Relaxed structures: Fd-3m NdMg2(110) on F-43m BeS(110)

1 cell of NdMg2(110) on 3 of BeS(110), with [1-10] along [1-1-2]; the film is strained by −2.6% and −2.6% in the plane and +2.2% along its normal. The learned potential PET-MAD placed the film on the substrate, for up to three pairs of terminations. DFT then relaxed up to 6 Å on each side of the interface, with the rest of the substrate held and the rest of the film rigid, and the same atoms of each slab alone.

The strained slab of Fd-3m NdMg2(110) alone (16 Mg and 8 Nd atoms), relaxed in r2SCAN+rVV10:
24
Lattice="3.4399 4.8647 0 -6.8798 4.8647 0 0 0 24" pbc="T T F"
Mg -0.195 2.614 6.549
Mg 1.525 5.046 6.549
Nd -3.624 3.215 6.728
Nd -3.648 6.877 6.725
Mg -6.19 5.028 8.037
Mg -1.08 5.065 8.037
Nd -1.885 1.986 9.587
Nd 1.495 3.245 9.586
Mg -3.636 5.048 9.652
Mg -1.915 7.481 9.653
Mg -1.05 5.047 11.212
Mg -6.223 5.053 11.211
Mg -0.197 2.619 12.77
Nd -3.673 3.26 12.777
Mg 1.525 5.05 12.77
Nd -3.603 6.843 12.778
Mg -1.044 5.038 14.345
Mg -6.233 5.061 14.34
Nd -1.875 1.962 15.903
Nd 1.473 3.272 15.904
Mg -3.637 5.045 15.91
Mg -1.924 7.48 15.914
Mg -0.997 4.991 17.453
Mg -6.285 5.105 17.451

The interface (33 Be, 16 Mg, 8 Nd and 33 S atoms), relaxed in r2SCAN+rVV10:
90
Lattice="3.4399 4.8647 0 -6.8798 4.8647 0 0 0 43.2" pbc="T T F"
S -1.722 3.59 6.98
S 1.717 3.59 6.98
S -1.722 8.455 6.98
Be -3.442 4.526 7.471
Be -0.002 4.526 7.471
Be -3.442 9.39 7.471
Be -1.718 2.434 8.73
Be 1.722 2.434 8.73
Be -1.718 7.299 8.73
S 0.002 1.22 8.788
S -3.438 6.085 8.788
S 0.002 6.085 8.788
S -1.719 3.641 10.486
S 1.72 3.641 10.486
Be -3.439 4.861 10.517
Be 0.001 4.861 10.517
S -1.719 8.506 10.486
Be -3.439 9.726 10.517
S 0 1.216 12.21
Be -1.72 2.432 12.21
Be 1.72 2.432 12.21
S -3.44 6.081 12.21
S 0 6.081 12.21
Be -1.72 7.297 12.21
Be 0 0 13.93
S -5.16 3.649 13.93
S -1.72 3.648 13.93
S 1.72 3.648 13.93
Be -3.44 4.865 13.93
Be 0 4.865 13.93
S 0 1.216 15.65
Be -1.72 2.432 15.65
Be 1.72 2.432 15.65
S -3.44 6.081 15.65
S 0 6.081 15.65
Be -1.72 7.297 15.65
Be 0 0 17.369
S -5.16 3.648 17.369
S -1.72 3.648 17.369
S 1.72 3.648 17.369
Be -3.44 4.865 17.369
Be 0 4.865 17.369
S 0 1.216 19.089
Be -1.72 2.432 19.089
Be 1.72 2.432 19.089
S -3.44 6.081 19.089
S 0 6.081 19.089
Be -1.72 7.297 19.089
S -1.727 3.636 20.816
S -5.149 3.665 20.781
S 1.727 3.652 20.803
Be -0.009 4.849 20.803
Be -6.872 4.867 20.803
Be -3.428 4.88 20.831
S 0.013 1.22 22.535
Be -1.741 2.39 22.517
S -0.025 6.052 22.532
Be -5.134 7.296 22.504
Be -1.71 7.31 22.465
S -3.41 6.102 22.573
S -5.119 3.722 24.132
S 1.741 3.7 24.205
Be -0.046 4.783 24.24
S -1.753 3.549 24.258
Be -3.408 9.706 24.267
Be -3.402 4.944 24.368
Mg 0.353 2.206 25.562
Mg -0.704 6.881 25.575
Mg -5.29 4.602 26.79
Nd 1.629 5.064 26.907
Mg -3.53 6.919 26.855
Nd -1.8 4.206 27.086
Mg 0.755 2.179 28.504
Mg -0.895 7.119 28.526
Nd -3.499 8.819 29.917
Mg -1.779 2.186 30.078
Mg -0.051 4.631 30.102
Nd -3.574 5.245 30.155
Mg 0.788 2.192 31.609
Mg -0.925 7.059 31.616
Nd -1.789 4.011 33.243
Mg -5.232 4.626 33.166
Nd 1.646 5.239 33.236
Mg -3.509 7.055 33.165
Mg 0.826 2.17 34.784
Mg -0.957 7.073 34.772
Nd -3.531 5.242 36.144
Nd -3.478 8.856 36.158
Mg -1.784 2.183 36.262
Mg -0.074 4.623 36.267

The strained slab of Fd-3m NdMg2(110) alone (16 Mg and 8 Nd atoms), relaxed in r2SCAN+rVV10:
24
Lattice="3.4399 4.8647 0 -6.8798 4.8647 0 0 0 24" pbc="T T F"
Mg 0.6 2.412 6.553
Mg -0.676 6.96 6.554
Mg -5.197 4.687 7.999
Mg -3.477 7.119 7.999
Nd -1.753 4.074 8.269
Nd 1.678 5.299 8.269
Mg 0.841 2.243 9.676
Mg -0.913 7.132 9.677
Nd -3.531 5.339 11.215
Nd -3.416 8.902 11.219
Mg -1.755 2.256 11.268
Mg -0.036 4.688 11.269
Mg 0.825 2.255 12.797
Mg -0.888 7.121 12.804
Nd -1.752 4.074 14.431
Mg -5.195 4.689 14.354
Nd 1.683 5.301 14.423
Mg -3.472 7.118 14.353
Mg 0.863 2.233 15.972
Mg -0.92 7.136 15.96
Nd -3.495 5.305 17.332
Nd -3.442 8.919 17.346
Mg -1.748 2.246 17.449
Mg -0.037 4.686 17.455

The interface (33 Be, 16 Mg, 8 Nd and 33 S atoms), relaxed in r2SCAN+rVV10:
90
Lattice="3.4399 4.8647 0 -6.8798 4.8647 0 0 0 44.8" pbc="T T F"
S -1.722 3.59 7.021
S 1.717 3.59 7.021
S -1.722 8.455 7.021
Be -3.442 4.526 7.513
Be -0.002 4.526 7.513
Be -3.442 9.39 7.513
S 0.002 1.22 8.829
Be -1.718 2.434 8.771
Be 1.722 2.434 8.771
S -3.438 6.085 8.829
S 0.002 6.085 8.829
Be -1.718 7.299 8.771
S -1.719 3.641 10.527
S 1.72 3.641 10.527
S -1.719 8.506 10.527
Be -3.439 4.861 10.558
Be 0.001 4.861 10.558
Be -3.439 9.726 10.558
S 0 1.216 12.251
Be -1.72 2.432 12.251
Be 1.72 2.432 12.251
S -3.44 6.081 12.251
S 0 6.081 12.251
Be -1.72 7.297 12.251
Be 0 0 13.971
S -5.16 3.649 13.971
S -1.72 3.648 13.971
S 1.72 3.648 13.971
Be -3.44 4.865 13.971
Be 0 4.865 13.971
S 0 1.216 15.691
Be -1.72 2.432 15.691
Be 1.72 2.432 15.691
S -3.44 6.081 15.691
S 0 6.081 15.691
Be -1.72 7.297 15.691
Be 0 0 17.411
S -5.16 3.648 17.411
S -1.72 3.648 17.411
S 1.72 3.648 17.411
Be -3.44 4.865 17.411
Be 0 4.865 17.411
S 0 1.216 19.131
Be -1.72 2.432 19.131
Be 1.72 2.432 19.131
S -3.44 6.081 19.131
S 0 6.081 19.131
Be -1.72 7.297 19.131
S -5.148 3.661 20.811
Be -0.004 4.833 20.84
Be 0.008 0.011 20.862
S -1.729 3.625 20.859
S 1.733 3.649 20.865
Be -3.428 4.87 20.856
Be -1.697 7.275 22.468
S 0.019 1.241 22.596
Be -1.742 2.376 22.566
S -0.013 6.004 22.588
S -3.408 6.099 22.576
Be -5.126 7.317 22.605
S -5.123 3.727 24.101
Be -3.41 9.668 24.22
S -1.775 3.514 24.318
Be -0.022 4.689 24.311
Be -3.38 4.949 24.348
S 1.784 3.631 24.384
Mg -0.536 6.968 25.46
Mg -3.575 7.131 26.354
Mg -5.214 4.756 26.651
Nd 1.706 5.257 26.817
Nd -1.771 4.361 27.013
Mg 0.864 2.274 28.323
Mg -0.824 7.265 28.371
Nd -3.411 8.904 29.746
Mg -1.683 2.291 29.899
Mg 0.044 4.732 29.926
Nd -3.449 5.351 30.026
Mg 0.891 2.278 31.443
Mg -0.822 7.144 31.45
Mg -5.124 4.702 33.023
Nd 1.722 5.345 33.026
Mg -3.398 7.138 33.022
Nd -1.667 4.085 33.072
Mg 0.938 2.25 34.589
Mg -0.827 7.135 34.63
Nd -3.417 5.31 36.063
Mg -1.652 2.237 36.156
Mg 0.068 4.686 36.161
Nd -3.316 8.903 36.159
Mg 1.015 2.186 37.655

The strained slab of Fd-3m NdMg2(110) alone (16 Mg and 8 Nd atoms), relaxed in r2SCAN+rVV10:
24
Lattice="3.4399 4.8647 0 -6.8798 4.8647 0 0 0 25.6" pbc="T T F"
Mg -0.704 7.021 6.61
Mg -5.114 4.683 8.076
Mg -3.405 7.097 8.078
Nd -1.63 4.027 8.174
Nd 1.743 5.292 8.25
Mg 0.905 2.239 9.628
Mg -0.801 7.095 9.695
Mg -1.671 2.246 11.234
Mg 0.043 4.668 11.235
Nd -3.418 5.302 11.203
Nd -3.372 8.914 11.194
Mg 0.899 2.246 12.789
Mg -0.814 7.113 12.796
Nd -1.66 4.053 14.418
Mg -5.116 4.671 14.37
Nd 1.729 5.314 14.372
Mg -3.39 7.106 14.369
Mg 0.945 2.218 15.935
Mg -0.82 7.104 15.977
Nd -3.41 5.278 17.41
Mg -1.645 2.205 17.502
Mg 0.076 4.655 17.508
Nd -3.309 8.872 17.505
Mg 1.022 2.155 19.001
